Relaxed structures from a DFT study of interstitial H in amorphous In-Ga-Zn oxide (In:Ga:Zn = 3:1:1)

They can include metastable forms and reference structures, such as a clean host or a free molecule. Learned potentials proposed many of the starting structures, and made any amorphous part.

A periodic cell (Ga14HIn42O98Zn14, charge +1), relaxed in r2SCAN:
169
Lattice="13.0419 0 0 0 13.0419 0 0 0 13.0419" pbc="T T T"
In 4.775 0.664 0.042
O 3.083 4.305 0.147
In 7.945 12.574 0.123
O 1.611 6.928 0.288
In 6.861 9.635 0.399
O 9.972 12.252 0.431
O 9.058 9.481 0.712
O 11.437 1.491 0.75
In 5.08 4.431 0.775
O 5.084 6.539 0.912
In 3.322 8.121 0.93
O 7.543 4.455 0.966
O 11.34 4.569 1.02
O 6.247 11.603 1.033
In 12.813 6.189 1.074
O 5.69 2.444 1.191
O 1.518 2.442 1.306
Ga 9.489 4.843 1.332
In 1.497 11.067 1.328
In 12.591 2.965 1.706
O 8.142 0.999 1.791
O 3.923 0.479 1.887
In 7.003 6.807 1.921
Ga 7.49 2.793 1.982
Zn 2.36 4.149 2.021
O 9.18 6.556 2.043
In 9.957 10.745 2.031
O 3.335 10.275 2.17
O 0.983 12.799 2.348
O 6.678 8.809 2.434
In 10.177 1.161 2.465
O 9.332 3.344 2.505
O 0.607 4.784 2.512
In 4.84 11.722 2.539
Zn 2.168 1.125 2.61
O 4.123 4.26 2.761
O 3.214 7.409 2.861
O 0.268 10.288 2.891
O 12.312 7.191 2.961
O 10.908 12.317 3.183
In 4.775 2.057 3.256
O 8.317 11.393 3.348
Zn 10.134 7.457 3.427
O 11.723 2.273 3.53
O 10.434 9.367 3.536
Zn 7.522 0.224 3.625
O 6.704 2.744 3.689
O 5.653 0.12 3.897
O 6.494 5.949 3.861
In 3.513 9.161 3.935
In 12.885 12.123 3.854
Ga -0.001 5.802 3.974
In 4.258 5.943 4.047
O 2.941 1.879 4.16
In 12.388 9.083 4.205
In 7.175 9.83 4.189
Zn 10.396 3.646 4.282
O 5.133 10.502 4.343
O 9.113 0.808 4.615
O 11.511 5.162 4.727
O 1.513 5.745 5.082
In 9.824 11.832 5.081
In 6.701 4.082 5.251
O 9.441 7.371 5.35
O 1.965 9.607 5.278
Zn 12.417 1.928 5.369
O 8.815 4.02 5.41
Zn 7.566 6.692 5.368
O 3.794 7.543 5.409
Zn 5.021 12.144 5.526
O 0.39 0.196 5.595
O 4.702 4.574 5.599
O 11.82 11.09 5.581
O 12.698 7.737 5.707
O 6.763 8.426 5.758
O 8.444 10.499 5.926
O 3.152 12.415 5.928
O 0.929 2.824 5.997
In 2.361 1.298 6.132
In 1.76 7.642 6.112
H 9.144 4.545 6.184
O 10.949 2.587 6.378
Ga 1.14 4.535 6.447
In 11.107 6.47 6.355
Zn 5.003 8.533 6.522
In 9.062 1.719 6.553
Ga 2.615 10.805 6.579
Zn 8.651 8.75 6.653
O 6.321 12.832 6.72
O 4.177 2.147 6.885
O 7.059 2.533 6.92
Ga 12.836 11.992 6.894
O 7.053 5.609 6.977
Ga 4.161 3.996 7.242
O 4.243 10.218 7.221
O 9.398 12.768 7.236
Zn 7.72 11.674 7.343
O 12.718 5.209 7.401
Ga 5.706 1.318 7.465
O 9.889 5.271 7.58
O 1.089 10.87 7.585
O 2.455 4.46 7.719
O 1.7 7.415 8.127
In 11.248 3.678 8.201
O 4.626 7.719 8.307
O 12.189 12.905 8.321
In 7.511 4.024 8.423
O 8.342 8.063 8.392
O 11.343 7.747 8.451
O 1.926 1.235 8.56
O 9.312 2.698 8.629
In 6.525 6.915 8.629
O 5.303 4.241 8.669
O 6.899 10.868 8.909
Zn 1.636 3.161 9
In 12.98 6.523 9.023
In 4.944 9.878 9.197
In 10.307 12.522 9.204
O 5.326 1.009 9.253
O 12.758 2.714 9.28
In 9.689 6.543 9.309
O 9.965 10.482 9.285
Ga 3.002 7.594 9.445
Zn 1.268 10.335 9.457
Ga 0.063 0.885 9.664
Ga 11.129 9.15 9.71
In 3.345 0.27 9.787
O 7.836 5.652 9.842
O 11.357 5.285 9.947
O 2.958 9.396 9.992
O 8.56 0.238 10.133
In 8.148 9.558 10.118
O 1.551 12.122 10.15
Ga 8.77 2.032 10.318
O 7.146 2.982 10.338
O 6.3 8.406 10.254
In 6.547 12.479 10.327
O 12.775 9.51 10.37
O 4.55 11.612 10.431
In 4.895 3.267 10.483
O 2.683 3.831 10.506
O 1.112 6.976 10.609
O 11.472 0.289 10.804
O 9.805 8.22 10.775
O 3.769 6.693 10.865
O 0.853 1.217 11.425
O 3.809 1.654 11.508
O 9.574 3.078 11.593
In 7.846 4.517 11.748
In 2.188 5.57 11.736
O 7.502 10.87 11.704
In 11.31 4.295 11.804
O 5.73 4.805 11.794
In 5.553 7.149 11.866
Zn 3.55 10.427 11.856
Ga 1.289 12.527 11.919
In 0.453 8.424 12.031
O 6.562 0.598 12.072
In 1.931 2.734 12.252
O 0.325 4.362 12.341
O 9.553 5.574 12.489
Ga 11.496 0.005 12.656
O 4.782 9.071 12.731
O 2.881 12.129 12.784
O 7.404 7.54 12.88
O 11.803 7.585 12.934
In 9.647 7.693 12.881
O 1.928 9.564 12.919
O 12.944 11.856 12.903

A periodic cell (Ga14HIn42O98Zn14, charge +1), relaxed in HSE06:
169
Lattice="13.0419 0 0 0 13.0419 0 0 0 13.0419" pbc="T T T"
In 4.741 0.742 0.02
O 3.086 4.269 0.126
In 7.933 12.551 0.147
O 1.688 6.915 0.239
In 6.93 9.596 0.429
O 9.945 12.216 0.437
O 9.124 9.446 0.721
O 11.4 1.445 0.801
In 5.071 4.436 0.766
O 7.57 4.42 0.941
O 5.117 6.522 0.907
In 3.311 8.152 0.936
O 11.343 4.517 0.99
In 12.913 6.061 0.966
O 6.36 11.507 1.133
O 1.484 2.374 1.229
O 5.684 2.46 1.181
Ga 9.505 4.822 1.332
In 1.484 11.081 1.337
In 12.566 2.898 1.716
O 8.147 0.996 1.806
O 3.958 0.468 1.858
In 6.992 6.774 1.916
Ga 7.504 2.789 1.98
Zn 2.384 4.034 2.01
O 9.145 6.514 2.06
In 9.943 10.749 2.054
O 3.327 10.285 2.179
Zn 2.179 1.082 2.527
In 10.166 1.148 2.52
O 9.331 3.344 2.523
O 0.621 4.63 2.48
O 6.827 8.763 2.484
In 4.848 11.707 2.5
O 1.002 12.737 2.472
O 4.133 4.271 2.749
O 12.718 7.113 2.805
O 3.305 7.435 2.85
O 0.258 10.281 2.876
In 4.797 2.045 3.224
O 10.896 12.299 3.202
O 8.346 11.375 3.404
Zn 9.747 7.552 3.495
O 10.484 9.286 3.458
Zn 7.525 0.203 3.625
O 11.7 2.275 3.553
O 6.698 2.751 3.675
O 5.648 0.11 3.859
Ga 0.067 5.702 3.9
O 6.486 5.94 3.882
In 12.439 8.845 3.923
In 3.515 9.169 3.94
In 12.85 12.044 3.926
O 2.946 1.907 4.065
In 4.264 5.936 4.051
In 7.157 9.85 4.226
Zn 10.388 3.678 4.292
O 5.134 10.5 4.315
O 9.097 0.819 4.649
O 11.504 5.233 4.63
O 1.514 5.733 5.079
In 9.809 11.879 5.14
In 6.704 4.067 5.245
O 2.001 9.613 5.291
Zn 12.414 1.933 5.386
O 8.802 4.045 5.439
Zn 7.468 6.707 5.437
O 9.367 7.383 5.4
O 3.77 7.528 5.404
Zn 5.011 12.15 5.492
O 0.414 0.218 5.609
O 4.716 4.554 5.596
O 12.681 7.778 5.644
O 11.756 11.236 5.661
O 6.731 8.464 5.795
O 3.15 12.423 5.906
In 2.365 1.302 5.998
O 0.95 2.838 5.963
O 8.433 10.528 5.953
In 1.726 7.652 6.081
H 9.126 4.584 6.202
In 11.133 6.497 6.286
O 10.942 2.615 6.389
Ga 1.144 4.542 6.45
Zn 4.948 8.536 6.536
In 9.056 1.749 6.581
Ga 2.607 10.826 6.586
Zn 8.626 8.786 6.684
O 6.306 12.838 6.686
O 4.135 2.11 6.87
O 7.034 2.531 6.922
Ga 12.833 12.061 6.94
O 7.018 5.613 7.032
Ga 4.146 3.959 7.22
O 4.222 10.232 7.249
O 9.367 12.819 7.292
O 12.726 5.239 7.38
Zn 7.696 11.707 7.366
Ga 5.679 1.302 7.457
O 9.932 5.337 7.532
O 1.088 10.92 7.594
O 2.458 4.448 7.71
O 1.712 7.413 8.092
In 11.229 3.731 8.189
O 4.655 7.732 8.321
In 7.441 4.017 8.442
O 8.345 8.089 8.419
O 12.176 12.947 8.375
O 11.357 7.781 8.459
O 9.279 2.763 8.62
O 1.868 1.235 8.668
O 5.265 4.162 8.664
In 6.548 6.953 8.663
O 6.899 10.878 8.937
Zn 1.632 3.167 8.986
In 12.982 6.554 9.003
O 5.312 0.942 9.231
In 4.942 9.891 9.213
In 10.295 12.539 9.245
O 12.725 2.78 9.283
In 9.695 6.567 9.27
O 9.974 10.505 9.338
Ga 3.012 7.593 9.422
Zn 1.274 10.327 9.457
Ga 0.041 0.965 9.671
Ga 11.134 9.162 9.731
In 3.34 0.258 9.796
O 7.851 5.652 9.829
O 11.349 5.322 9.928
O 2.971 9.378 9.988
O 8.541 0.275 10.147
In 8.155 9.575 10.145
O 1.637 12.061 10.209
Ga 8.76 2.066 10.306
O 6.309 8.425 10.272
In 6.542 12.477 10.346
O 7.123 2.99 10.36
O 12.785 9.498 10.389
In 4.865 3.312 10.508
O 2.668 3.85 10.503
O 4.56 11.601 10.46
O 1.145 6.971 10.573
O 11.44 0.311 10.839
O 3.815 6.683 10.825
O 9.807 8.222 10.775
O 0.832 1.218 11.42
O 3.801 1.683 11.48
O 9.577 3.123 11.558
In 7.849 4.535 11.743
In 2.248 5.585 11.706
O 7.52 10.86 11.73
In 11.294 4.348 11.78
O 5.734 4.813 11.798
In 5.552 7.186 11.882
Zn 3.536 10.448 11.871
Ga 1.272 12.533 11.925
In 0.477 8.396 12.022
O 6.527 0.539 12.114
In 1.89 2.759 12.212
O 0.321 4.435 12.318
O 9.553 5.588 12.503
Ga 11.464 13.03 12.678
O 4.783 9.071 12.765
O 2.853 12.147 12.819
O 7.413 7.545 12.884
O 11.852 7.502 12.898
In 9.698 7.686 12.866
O 1.905 9.566 12.941
O 12.94 11.886 12.933

A periodic cell (Ga14In42O98Zn14), relaxed in r2SCAN:
168
Lattice="13.0419 0 0 0 13.0419 0 0 0 13.0419" pbc="T T T"
In 4.756 0.67 0.025
O 3.077 4.261 0.12
In 7.935 12.587 0.092
O 1.658 6.925 0.25
In 6.85 9.651 0.362
O 9.948 12.203 0.384
O 9.043 9.474 0.709
O 11.381 1.452 0.773
In 5.068 4.445 0.787
O 5.008 6.563 0.836
O 7.537 4.425 0.919
In 3.324 8.149 0.913
O 11.321 4.537 1.015
In 12.885 6.079 0.98
O 6.226 11.623 0.993
O 5.663 2.439 1.149
O 1.466 2.352 1.229
Ga 9.467 4.834 1.336
In 1.487 11.092 1.302
In 12.549 2.902 1.709
O 8.122 0.981 1.768
O 3.901 0.476 1.869
Ga 7.466 2.776 1.95
In 6.929 6.84 1.892
Zn 2.35 4.014 1.984
In 9.918 10.748 2.04
O 9.132 6.549 2.053
O 3.319 10.278 2.139
O 6.635 8.85 2.384
O 0.973 12.758 2.424
In 10.133 1.182 2.521
O 9.306 3.337 2.491
O 0.611 4.637 2.481
In 4.832 11.718 2.505
Zn 2.146 1.101 2.59
O 4.072 4.213 2.736
O 12.633 7.11 2.837
O 3.172 7.43 2.837
O 0.161 10.291 2.764
In 4.752 2.05 3.243
O 10.866 12.305 3.183
O 8.284 11.371 3.357
O 10.411 9.261 3.465
Zn 7.49 0.211 3.602
O 11.681 2.306 3.557
O 6.674 2.72 3.647
O 6.293 5.864 3.609
Zn 9.762 7.468 3.562
O 5.624 0.117 3.874
Ga 0.071 5.699 3.907
In 12.401 8.889 3.92
In 3.535 9.165 3.911
In 12.833 12.05 3.885
In 4.188 5.943 3.998
O 2.903 1.893 4.129
In 7.142 9.796 4.197
O 5.118 10.519 4.305
Zn 10.371 3.718 4.351
O 9.081 0.828 4.58
O 11.555 5.239 4.737
In 6.691 4.286 5.015
O 1.542 5.751 5.068
In 9.788 11.876 5.123
O 1.995 9.666 5.226
O 8.723 4.008 5.349
Zn 12.401 1.929 5.37
O 3.792 7.553 5.383
O 9.58 7.347 5.484
Zn 5.002 12.13 5.496
O 0.396 0.215 5.586
O 4.709 4.6 5.573
O 11.765 11.184 5.612
O 12.795 7.905 5.662
O 6.765 8.388 5.69
O 8.456 10.487 5.942
O 0.911 2.846 5.994
O 3.155 12.439 5.951
In 2.336 1.305 6.099
In 1.801 7.696 6.083
Zn 8.716 5.758 6.194
O 10.928 2.645 6.35
Ga 1.188 4.55 6.435
In 11.379 6.614 6.404
In 8.991 1.851 6.471
Zn 5.063 8.499 6.481
Zn 8.497 8.655 6.581
Ga 2.617 10.817 6.562
O 6.288 12.795 6.701
O 4.152 2.127 6.855
Ga 12.834 12.021 6.896
O 7.016 2.505 6.95
O 7.04 5.554 7.096
Ga 4.194 3.971 7.199
O 4.234 10.192 7.191
O 9.354 12.865 7.21
Zn 7.72 11.682 7.315
Ga 5.685 1.29 7.43
O 12.789 5.233 7.422
O 10.047 5.456 7.602
O 1.086 10.884 7.572
O 2.494 4.452 7.699
O 1.713 7.409 8.099
In 11.236 3.719 8.171
O 4.659 7.723 8.28
O 12.181 12.941 8.317
O 8.369 8.065 8.403
In 7.397 3.957 8.465
O 11.425 7.787 8.496
O 1.885 1.24 8.561
O 9.306 2.788 8.633
O 5.242 4.196 8.694
In 6.554 6.932 8.651
O 6.909 10.883 8.895
Zn 1.638 3.17 8.959
In 13.017 6.512 9.077
O 5.301 0.985 9.223
In 4.954 9.887 9.158
In 10.28 12.569 9.159
O 12.743 2.763 9.258
O 9.988 10.521 9.293
In 9.717 6.591 9.377
Ga 3.034 7.594 9.394
Zn 1.287 10.319 9.437
Ga 0.028 0.938 9.641
Ga 11.161 9.201 9.723
In 3.333 0.262 9.752
O 7.865 5.644 9.861
O 11.373 5.302 9.963
O 2.977 9.386 9.96
O 8.546 0.27 10.113
In 8.166 9.585 10.096
O 1.589 12.092 10.143
O 6.314 8.431 10.247
Ga 8.781 2.059 10.305
In 6.535 12.496 10.299
O 7.124 2.959 10.375
O 12.798 9.552 10.406
O 4.55 11.606 10.412
In 4.857 3.264 10.513
O 2.646 3.837 10.491
O 1.163 7.004 10.615
O 11.431 0.326 10.79
O 3.812 6.665 10.786
O 9.831 8.266 10.794
O 0.823 1.219 11.382
O 3.778 1.644 11.482
O 9.57 3.088 11.598
In 2.252 5.583 11.719
O 7.506 10.883 11.681
In 11.287 4.312 11.813
In 7.83 4.523 11.752
O 5.707 4.802 11.793
In 5.547 7.164 11.839
Zn 3.541 10.446 11.824
Ga 1.272 12.534 11.886
O 6.539 0.602 12.048
In 0.455 8.422 12.045
In 1.898 2.736 12.21
O 0.316 4.422 12.34
O 9.548 5.592 12.496
Ga 11.456 13.039 12.641
O 4.777 9.095 12.693
O 2.86 12.148 12.771
O 7.391 7.535 12.87
O 11.819 7.532 12.917
In 9.66 7.694 12.903
O 1.925 9.583 12.898
O 12.935 11.889 12.89

A periodic cell (Ga14In42O98Zn14), relaxed in HSE06:
168
Lattice="13.0419 0 0 0 13.0419 0 0 0 13.0419" pbc="T T T"
O 3.073 4.251 0.096
In 7.935 12.565 0.109
O 1.668 6.916 0.25
In 6.891 9.629 0.376
O 9.935 12.191 0.41
O 9.082 9.463 0.705
O 11.368 1.432 0.806
In 5.051 4.471 0.786
O 5.026 6.568 0.835
O 7.561 4.404 0.894
In 3.313 8.159 0.914
O 11.316 4.529 0.997
In 12.893 6.06 0.961
O 5.66 2.478 1.131
O 6.317 11.557 1.057
O 1.43 2.358 1.197
Ga 9.466 4.833 1.332
In 1.474 11.084 1.312
In 12.521 2.896 1.714
O 3.938 0.484 1.817
O 8.128 0.987 1.772
Ga 7.483 2.78 1.94
In 6.936 6.84 1.888
Zn 2.34 4.003 1.967
O 9.113 6.526 2.07
O 3.314 10.292 2.145
In 9.901 10.739 2.064
O 6.716 8.833 2.401
Zn 2.16 1.081 2.492
In 10.13 1.168 2.543
O 9.309 3.342 2.496
O 0.596 4.614 2.471
In 4.835 11.715 2.457
O 1.002 12.72 2.477
O 4.058 4.238 2.722
O 12.689 7.084 2.81
O 3.22 7.456 2.831
O 0.19 10.284 2.809
In 4.764 2.05 3.205
O 10.863 12.293 3.197
O 10.432 9.227 3.437
O 8.302 11.359 3.393
Zn 7.495 0.195 3.599
O 11.667 2.305 3.561
O 6.662 2.734 3.62
O 6.294 5.863 3.598
Zn 9.718 7.465 3.578
O 5.618 0.116 3.82
Ga 0.07 5.675 3.896
In 12.404 8.839 3.867
In 3.525 9.181 3.914
In 12.822 12.036 3.907
O 2.912 1.892 4.044
In 4.206 5.952 3.991
In 7.132 9.807 4.208
O 5.116 10.52 4.27
Zn 10.349 3.723 4.351
O 9.076 0.822 4.603
O 11.545 5.248 4.72
In 6.695 4.29 4.982
O 1.52 5.747 5.072
In 9.786 11.889 5.153
O 2.021 9.651 5.257
Zn 12.393 1.945 5.382
O 8.698 4.012 5.358
O 3.78 7.543 5.373
Zn 4.995 12.142 5.447
O 9.571 7.334 5.498
O 0.399 0.226 5.59
O 4.73 4.591 5.562
O 12.793 7.901 5.634
O 11.752 11.239 5.644
O 6.756 8.42 5.701
O 3.153 12.436 5.928
In 2.35 1.303 5.982
O 0.934 2.844 5.956
O 8.467 10.497 5.955
In 1.794 7.686 6.079
Zn 8.71 5.745 6.231
O 10.912 2.649 6.368
Ga 1.182 4.544 6.434
In 11.385 6.614 6.385
In 8.985 1.843 6.496
Zn 5.042 8.491 6.483
Zn 8.497 8.663 6.581
Ga 2.625 10.824 6.573
O 6.298 12.794 6.639
O 4.139 2.091 6.826
Ga 12.842 12.053 6.917
O 7.016 2.478 6.981
O 7.035 5.556 7.135
Ga 4.191 3.934 7.167
O 4.229 10.19 7.214
O 9.349 12.879 7.244
Zn 7.707 11.69 7.317
Ga 5.677 1.258 7.417
O 12.791 5.237 7.419
O 10.074 5.475 7.602
O 1.096 10.912 7.578
O 2.5 4.421 7.675
O 1.732 7.38 8.09
In 11.218 3.729 8.177
O 4.688 7.719 8.288
O 8.38 8.075 8.412
O 12.18 12.944 8.351
In 7.361 3.946 8.476
O 11.434 7.796 8.501
O 1.861 1.232 8.646
O 9.287 2.816 8.639
O 5.214 4.138 8.68
In 6.582 6.952 8.664
Zn 1.641 3.164 8.947
O 6.909 10.884 8.907
In 13.015 6.52 9.067
O 5.296 0.886 9.186
O 12.728 2.782 9.246
In 4.955 9.896 9.171
In 10.278 12.575 9.19
O 9.992 10.532 9.327
In 9.722 6.598 9.37
Ga 3.061 7.59 9.374
Zn 1.292 10.316 9.442
Ga 0.036 0.969 9.641
Ga 11.162 9.204 9.73
In 3.34 0.253 9.77
O 7.874 5.647 9.859
O 2.988 9.369 9.948
O 11.368 5.32 9.962
O 8.539 0.291 10.122
In 8.169 9.593 10.102
O 1.643 12.057 10.185
Ga 8.762 2.08 10.304
O 6.319 8.437 10.253
In 6.538 12.483 10.311
O 7.101 2.974 10.391
O 12.798 9.545 10.412
O 4.56 11.588 10.44
In 4.806 3.358 10.535
O 2.618 3.869 10.492
O 1.14 6.995 10.615
O 11.42 0.322 10.816
O 3.814 6.665 10.785
O 9.831 8.265 10.79
O 0.816 1.214 11.388
O 3.784 1.689 11.453
O 9.567 3.117 11.581
In 7.831 4.537 11.745
In 2.248 5.603 11.716
O 7.521 10.87 11.69
In 11.27 4.342 11.803
O 5.708 4.831 11.8
In 5.538 7.195 11.848
Zn 3.537 10.464 11.845
Ga 1.256 12.53 11.896
In 0.456 8.413 12.039
O 6.534 0.556 12.072
In 1.85 2.762 12.187
O 0.298 4.437 12.326
O 9.546 5.611 12.498
O 4.771 9.095 12.719
Ga 11.439 13.028 12.659
O 2.828 12.146 12.797
O 7.39 7.545 12.872
O 11.833 7.524 12.919
In 9.678 7.699 12.89
O 1.905 9.568 12.92
O 12.926 11.896 12.912
In 4.763 0.775 13.038

A periodic cell (Ga14HIn42O98Zn14, charge +1), relaxed in r2SCAN:
169
Lattice="13.0419 0 0 0 13.0419 0 0 0 13.0419" pbc="T T T"
In 7.961 12.552 0.134
O 3.047 4.234 0.151
O 1.679 6.927 0.228
In 6.891 9.638 0.377
O 9.991 12.212 0.395
O 9.109 9.483 0.743
O 11.382 1.491 0.786
In 5.048 4.446 0.757
O 5.028 6.56 0.855
In 3.339 8.141 0.913
O 7.495 4.504 0.96
O 11.323 4.585 1.025
In 12.913 6.095 0.973
O 5.685 2.461 1.113
O 6.271 11.582 1.055
O 1.42 2.299 1.253
Ga 9.471 4.861 1.339
In 1.45 11.007 1.313
In 12.524 2.958 1.719
O 3.926 0.517 1.822
O 8.116 1.006 1.759
Ga 7.46 2.805 1.942
In 6.933 6.79 1.907
Zn 2.359 3.948 2.041
In 10.121 10.742 2.018
O 9.124 6.554 2.076
O 3.341 10.184 2.093
O 6.671 8.812 2.392
Zn 2.121 1.026 2.507
In 10.118 1.219 2.526
O 9.294 3.355 2.464
O 0.632 4.65 2.486
O 12.812 10.348 2.525
In 4.757 11.725 2.461
O 4.108 4.233 2.73
O 12.704 7.153 2.82
O 3.165 7.408 2.84
O 1.496 12.374 2.863
In 4.746 2.051 3.213
O 10.91 12.388 3.192
O 8.391 11.425 3.321
Zn 7.484 0.217 3.564
O 11.672 2.342 3.566
O 6.643 2.772 3.628
Zn 9.738 7.48 3.573
O 10.348 9.277 3.557
O 5.614 0.111 3.829
O 6.316 6.059 3.817
Ga 0.081 5.729 3.899
In 12.376 8.923 3.885
In 3.563 9.149 3.898
In 12.836 12.057 3.889
O 2.862 1.946 4.036
In 4.136 5.926 4.016
In 7.187 9.895 4.074
O 5.147 10.515 4.281
Zn 10.377 3.736 4.363
O 9.054 0.838 4.575
O 11.537 5.292 4.7
H 6.598 7.427 5.02
In 6.66 4.273 5.059
O 1.542 5.772 5.073
In 9.768 11.871 5.103
O 1.988 9.694 5.17
O 8.708 3.984 5.331
Zn 12.387 1.945 5.385
O 3.772 7.563 5.387
O 9.533 7.325 5.496
O 6.694 8.269 5.542
Zn 5.01 12.145 5.457
O 0.378 0.237 5.594
O 4.668 4.597 5.585
O 12.77 7.94 5.63
O 11.756 11.186 5.6
O 8.329 10.443 5.887
In 2.334 1.322 5.993
O 0.912 2.863 5.979
O 3.182 12.468 5.968
In 1.766 7.732 6.069
Zn 8.735 5.697 6.211
O 10.911 2.657 6.354
Ga 1.184 4.564 6.439
In 11.375 6.631 6.394
In 8.974 1.844 6.46
Zn 4.975 8.509 6.515
Ga 2.612 10.842 6.525
Zn 8.548 8.659 6.562
O 6.289 12.816 6.668
O 4.115 2.127 6.857
O 6.987 2.519 6.93
Ga 12.825 12.031 6.893
O 7.028 5.56 7.083
Ga 4.159 3.969 7.215
O 4.233 10.201 7.176
O 9.347 12.824 7.173
Zn 7.695 11.695 7.31
Ga 5.658 1.292 7.418
O 12.775 5.244 7.405
O 10.057 5.454 7.605
O 1.093 10.894 7.552
O 2.47 4.465 7.724
O 1.704 7.432 8.082
In 11.227 3.714 8.181
O 4.66 7.727 8.286
O 12.174 12.941 8.32
O 8.329 8.066 8.357
In 7.381 3.947 8.465
O 11.414 7.79 8.47
O 1.849 1.242 8.622
O 9.283 2.786 8.623
O 5.232 4.21 8.69
In 6.535 6.907 8.68
O 6.898 10.881 8.884
Zn 1.62 3.172 8.973
In 13.011 6.515 9.064
O 5.299 0.981 9.214
In 4.943 9.893 9.172
In 10.283 12.562 9.155
O 12.723 2.767 9.278
O 9.976 10.513 9.255
In 9.711 6.596 9.364
Ga 3.005 7.595 9.407
Zn 1.287 10.333 9.426
Ga 0.045 0.934 9.647
In 3.329 0.26 9.75
Ga 11.157 9.205 9.7
O 7.866 5.639 9.852
O 11.37 5.32 9.967
O 2.974 9.392 9.954
O 8.545 0.276 10.071
In 8.161 9.587 10.086
O 6.319 8.431 10.245
O 1.59 12.082 10.18
Ga 8.768 2.063 10.306
In 6.545 12.494 10.303
O 7.109 2.963 10.383
O 12.794 9.548 10.385
O 4.556 11.611 10.419
In 4.845 3.272 10.505
O 2.644 3.84 10.502
O 1.188 6.993 10.586
O 11.446 0.3 10.797
O 3.823 6.672 10.786
O 9.822 8.268 10.769
O 0.812 1.219 11.407
O 3.779 1.649 11.475
O 9.559 3.101 11.594
In 2.267 5.576 11.72
O 7.527 10.874 11.689
In 11.283 4.326 11.814
In 7.821 4.533 11.758
O 5.7 4.817 11.78
In 5.554 7.183 11.848
Zn 3.551 10.453 11.841
Ga 1.308 12.55 11.922
In 0.46 8.408 12.012
O 6.587 0.575 12.059
In 1.878 2.736 12.221
O 0.311 4.416 12.355
O 9.535 5.598 12.505
Ga 11.472 0.042 12.649
O 4.789 9.093 12.694
O 2.881 12.131 12.806
O 7.405 7.55 12.878
O 11.829 7.518 12.886
In 9.671 7.71 12.891
O 1.913 9.574 12.874
In 4.797 0.709 13.039
O 12.99 12.002 13.016
